Relaxed structures: P-3m1 SrMg2Bi2(0001) on I-42d AgAlSe2(110)

7 cells of SrMg2Bi2(0001) on 3 of AgAlSe2(110), with [1-100] along [1-10]; the film is strained by +1.7% and −2.8% in the plane and +0.5% along its normal. The learned potential PET-MAD placed the film on the substrate, for up to three pairs of terminations. DFT then relaxed up to 6 Å on each side of the interface, with the rest of the substrate held and the rest of the film rigid, and the same atoms of each slab alone.

The interface (27 Ag, 27 Al, 42 Bi, 42 Mg, 54 Se and 21 Sr atoms), relaxed in r2SCAN+rVV10:
213
Lattice="5.186 6.6733 0 -15.4736 6.6733 0 0 0 56" pbc="T T F"
Se 0.319 2.667 7.365
Se -8.268 9.34 7.365
Se -1.382 9.34 7.365
Se -11.172 5.794 8.037
Se -4.285 5.794 8.037
Se 2.602 5.794 8.037
Ag -0.283 0.434 8.475
Al -4.797 3.531 8.514
Al 2.09 3.531 8.514
Ag -8.87 7.108 8.475
Ag -1.983 7.108 8.475
Al -6.497 10.205 8.514
Ag -7.41 3.204 9.776
Ag -0.524 3.204 9.776
Ag -9.111 9.877 9.776
Se -3.205 2.456 9.903
Se -11.792 9.13 9.903
Se -4.906 9.13 9.903
Al -12.052 6.742 10.022
Al -5.165 6.742 10.022
Al 1.721 6.742 10.022
Se -7.397 5.883 10.247
Se -0.511 5.883 10.247
Se -9.098 12.556 10.247
Se -10.882 5.981 11.992
Se -3.995 5.981 11.992
Se 2.892 5.981 11.992
Ag -4.302 3.347 12.15
Ag 2.584 3.347 12.15
Al -8.601 6.665 12.152
Al -1.714 6.665 12.152
Al 5.172 6.665 12.152
Ag -6.003 10.02 12.15
Se 0.114 2.384 12.267
Se -8.473 9.058 12.267
Se -1.586 9.058 12.267
Se -7.608 5.718 14.1
Se -0.722 5.717 14.1
Se -9.309 12.391 14.1
Al -7.737 3.337 14.254
Al -0.85 3.337 14.254
Ag -12.03 6.673 14.254
Ag -5.144 6.673 14.254
Ag 1.743 6.673 14.254
Al -9.437 10.01 14.254
Se -3.126 2.624 14.408
Se -11.713 9.297 14.408
Se -4.826 9.297 14.408
Se 0.318 2.624 16.213
Se -8.269 9.297 16.213
Se -1.383 9.297 16.213
Ag 0 0 16.367
Al -4.293 3.337 16.367
Al 2.593 3.337 16.367
Ag -8.587 6.673 16.367
Ag -1.7 6.673 16.367
Al -5.994 10.01 16.367
Se -11.052 5.718 16.521
Se -4.165 5.718 16.521
Se 2.722 5.717 16.521
Se -3.315 2.381 18.326
Se -11.902 9.054 18.326
Se -5.015 9.054 18.326
Ag -7.737 3.337 18.48
Ag -0.85 3.337 18.48
Al -12.03 6.673 18.48
Al -5.144 6.673 18.48
Al 1.743 6.673 18.48
Ag -9.437 10.01 18.48
Se -7.419 5.961 18.634
Se -0.533 5.961 18.634
Se -9.12 12.634 18.634
Se 2.973 5.832 20.335
Se -10.835 5.934 20.407
Se -3.923 5.887 20.369
Al 0.006 0.01 20.607
Al -8.571 6.687 20.616
Al -1.681 6.689 20.595
Se 0.186 2.402 20.696
Ag -4.245 3.237 20.666
Se -8.449 9.072 20.729
Se -1.568 9.073 20.705
Ag -5.954 9.996 20.651
Ag -12.72 9.799 20.804
Ag 1.677 6.592 22.422
Ag -12.194 6.94 22.408
Se -7.684 5.707 22.64
Se -0.777 5.75 22.607
Ag -5.113 6.346 22.643
Al -2.686 9.976 22.625
Se -9.35 12.479 22.617
Al -0.773 3.355 22.665
Al -9.365 10.09 22.691
Se -4.849 9.039 22.847
Se -3.027 2.559 22.897
Se -11.594 9.365 23.145
Al -4.606 3.961 23.909
Se -1.277 9.277 24.433
Se -11.02 5.697 24.489
Se 0.461 2.669 24.567
Se -8.197 9.334 24.629
Se 2.854 6.09 24.685
Al -5.856 10.058 24.814
Al 2.563 3.778 24.913
Se -4.13 5.917 25.042
Ag -1.344 6.447 25.122
Ag -8.662 6.674 25.178
Ag -10.016 12.693 25.347
Mg -6.272 6.835 26.836
Mg -9.799 9.922 26.783
Mg 0.647 1.674 27.024
Mg -11.053 5.589 27.01
Mg 1.717 6.349 26.974
Mg -1.975 9.253 26.999
Mg -2.953 4.401 27.147
Bi -4.898 9.404 27.386
Bi 2.787 3.589 27.695
Bi -8.615 12.373 27.822
Bi -1.07 6.565 27.892
Bi -1.953 1.89 28.045
Bi -9.026 7.411 27.96
Bi -5.571 4.566 28.31
Sr -0.158 3.976 29.945
Sr 4.248 5.94 29.928
Sr -11.938 7.793 29.918
Sr -7.497 9.726 29.888
Sr -4.574 2.037 30.03
Sr -8.307 4.908 30
Sr -3.855 6.852 29.965
Bi 0.796 1.419 31.966
Bi -2.884 4.279 31.966
Bi -10.997 5.232 31.966
Bi 1.549 6.186 31.966
Bi -6.564 7.139 31.966
Bi -2.131 9.046 31.966
Bi -10.244 9.999 31.966
Mg -1.927 1.714 32.935
Mg 2.506 3.621 32.935
Mg -5.607 4.574 32.935
Mg -1.174 6.481 32.935
Mg -9.288 7.434 32.935
Mg -4.855 9.341 32.935
Mg -8.535 12.201 32.935
Mg 0.818 1.44 34.919
Mg -2.862 4.3 34.919
Mg -10.976 5.253 34.919
Mg 1.571 6.206 34.919
Mg -6.543 7.16 34.919
Mg -2.11 9.066 34.919
Mg -10.223 10.02 34.919
Bi -1.907 1.734 35.89
Bi 2.526 3.64 35.89
Bi -5.587 4.594 35.89
Bi -1.154 6.5 35.89
Bi -9.267 7.454 35.89
Bi -4.834 9.361 35.89
Bi -8.514 12.22 35.89
Sr -4.612 2.053 37.92
Sr -0.179 3.959 37.92
Sr -8.292 4.913 37.92
Sr 4.255 5.866 37.92
Sr -3.859 6.819 37.92
Sr -11.972 7.773 37.92
Sr -7.539 9.679 37.92
Bi 0.796 1.419 39.946
Bi -2.884 4.279 39.946
Bi -10.997 5.232 39.946
Bi 1.549 6.186 39.946
Bi -6.564 7.139 39.946
Bi -2.131 9.046 39.946
Bi -10.244 9.999 39.946
Mg -1.927 1.714 40.915
Mg 2.506 3.621 40.915
Mg -5.607 4.574 40.915
Mg -1.174 6.481 40.915
Mg -9.288 7.434 40.915
Mg -4.855 9.341 40.915
Mg -8.535 12.201 40.915
Mg 0.818 1.44 42.899
Mg -2.862 4.3 42.899
Mg -10.976 5.253 42.899
Mg 1.571 6.206 42.899
Mg -6.543 7.16 42.899
Mg -2.11 9.066 42.899
Mg -10.223 10.02 42.899
Bi -1.907 1.734 43.87
Bi 2.526 3.64 43.87
Bi -5.587 4.594 43.87
Bi -1.154 6.5 43.87
Bi -9.267 7.454 43.87
Bi -4.834 9.361 43.87
Bi -8.514 12.22 43.87
Sr -4.618 2.037 45.914
Sr -0.185 3.944 45.914
Sr -8.299 4.897 45.914
Sr 4.248 5.85 45.914
Sr -3.865 6.804 45.914
Sr -11.979 7.757 45.914
Sr -7.545 9.664 45.914
Bi 0.787 1.401 48.054
Bi -2.893 4.261 48.054
Bi -11.006 5.214 48.054
Bi 1.54 6.168 48.054
Bi -6.573 7.121 48.054
Bi -2.14 9.027 48.054
Bi -10.253 9.981 48.054
Mg -1.944 1.69 48.644
Mg 2.489 3.597 48.644
Mg -5.624 4.55 48.644
Mg -1.191 6.456 48.644
Mg -9.305 7.41 48.644
Mg -4.871 9.316 48.644
Mg -8.552 12.177 48.644

The strained slab of P-3m1 SrMg2Bi2(0001) alone (42 Bi, 42 Mg and 21 Sr atoms), relaxed in r2SCAN+rVV10:
105
Lattice="5.186 6.6733 0 -15.4736 6.6733 0 0 0 34.56" pbc="T T F"
Mg 0.821 1.46 6.54
Mg -2.86 4.321 6.54
Mg -10.973 5.273 6.539
Mg 1.574 6.226 6.54
Mg -6.539 7.18 6.539
Mg -2.106 9.087 6.539
Mg -10.22 10.04 6.54
Bi -1.907 1.749 7.154
Bi 2.527 3.656 7.155
Bi -5.586 4.609 7.155
Bi -1.153 6.516 7.156
Bi -9.267 7.469 7.154
Bi -4.833 9.376 7.154
Bi -8.513 12.236 7.156
Sr -4.605 2.072 9.307
Sr -0.172 3.979 9.307
Sr -8.286 4.932 9.306
Sr 4.261 5.885 9.307
Sr -3.852 6.839 9.307
Sr -11.964 7.792 9.307
Sr -7.532 9.698 9.307
Bi 0.788 1.417 11.328
Bi -2.892 4.277 11.328
Bi -11.005 5.23 11.328
Bi 1.541 6.183 11.328
Bi -6.572 7.137 11.328
Bi -2.139 9.043 11.328
Bi -10.252 9.997 11.328
Mg -1.936 1.712 12.297
Mg 2.498 3.618 12.297
Mg -5.616 4.572 12.297
Mg -1.183 6.478 12.297
Mg -9.296 7.432 12.297
Mg -4.863 9.338 12.297
Mg -8.543 12.198 12.297
Mg 0.809 1.437 14.281
Mg -2.871 4.297 14.281
Mg -10.984 5.251 14.281
Mg 1.562 6.204 14.281
Mg -6.551 7.157 14.281
Mg -2.118 9.064 14.281
Mg -10.231 10.017 14.281
Bi -1.915 1.732 15.252
Bi 2.518 3.638 15.252
Bi -5.595 4.592 15.252
Bi -1.162 6.498 15.252
Bi -9.275 7.451 15.252
Bi -4.842 9.358 15.252
Bi -8.522 12.218 15.252
Sr -4.62 2.05 17.281
Sr -0.187 3.957 17.281
Sr -8.3 4.91 17.281
Sr 4.246 5.864 17.281
Sr -3.867 6.817 17.281
Sr -11.98 7.77 17.281
Sr -7.547 9.677 17.281
Bi 0.788 1.417 19.308
Bi -2.892 4.277 19.308
Bi -11.005 5.23 19.308
Bi 1.541 6.183 19.308
Bi -6.572 7.137 19.308
Bi -2.139 9.043 19.308
Bi -10.252 9.997 19.308
Mg -1.936 1.712 20.276
Mg 2.498 3.618 20.276
Mg -5.616 4.572 20.276
Mg -1.183 6.478 20.276
Mg -9.296 7.432 20.276
Mg -4.863 9.338 20.276
Mg -8.543 12.198 20.276
Mg 0.809 1.437 22.26
Mg -2.871 4.297 22.26
Mg -10.984 5.251 22.26
Mg 1.562 6.204 22.26
Mg -6.551 7.157 22.26
Mg -2.118 9.064 22.26
Mg -10.231 10.017 22.26
Bi -1.915 1.732 23.231
Bi 2.518 3.638 23.231
Bi -5.595 4.592 23.231
Bi -1.162 6.498 23.231
Bi -9.275 7.451 23.231
Bi -4.842 9.358 23.231
Bi -8.522 12.218 23.231
Sr -4.627 2.035 25.276
Sr -0.193 3.941 25.276
Sr -8.307 4.895 25.276
Sr 4.24 5.848 25.276
Sr -3.874 6.801 25.276
Sr -11.987 7.755 25.276
Sr -7.554 9.661 25.276
Bi 0.779 1.399 27.416
Bi -2.901 4.259 27.416
Bi -11.014 5.212 27.416
Bi 1.532 6.165 27.416
Bi -6.581 7.119 27.416
Bi -2.148 9.025 27.416
Bi -10.261 9.979 27.416
Mg -1.952 1.688 28.005
Mg 2.481 3.594 28.005
Mg -5.633 4.548 28.005
Mg -1.199 6.454 28.005
Mg -9.313 7.408 28.005
Mg -4.88 9.314 28.005
Mg -8.56 12.174 28.005
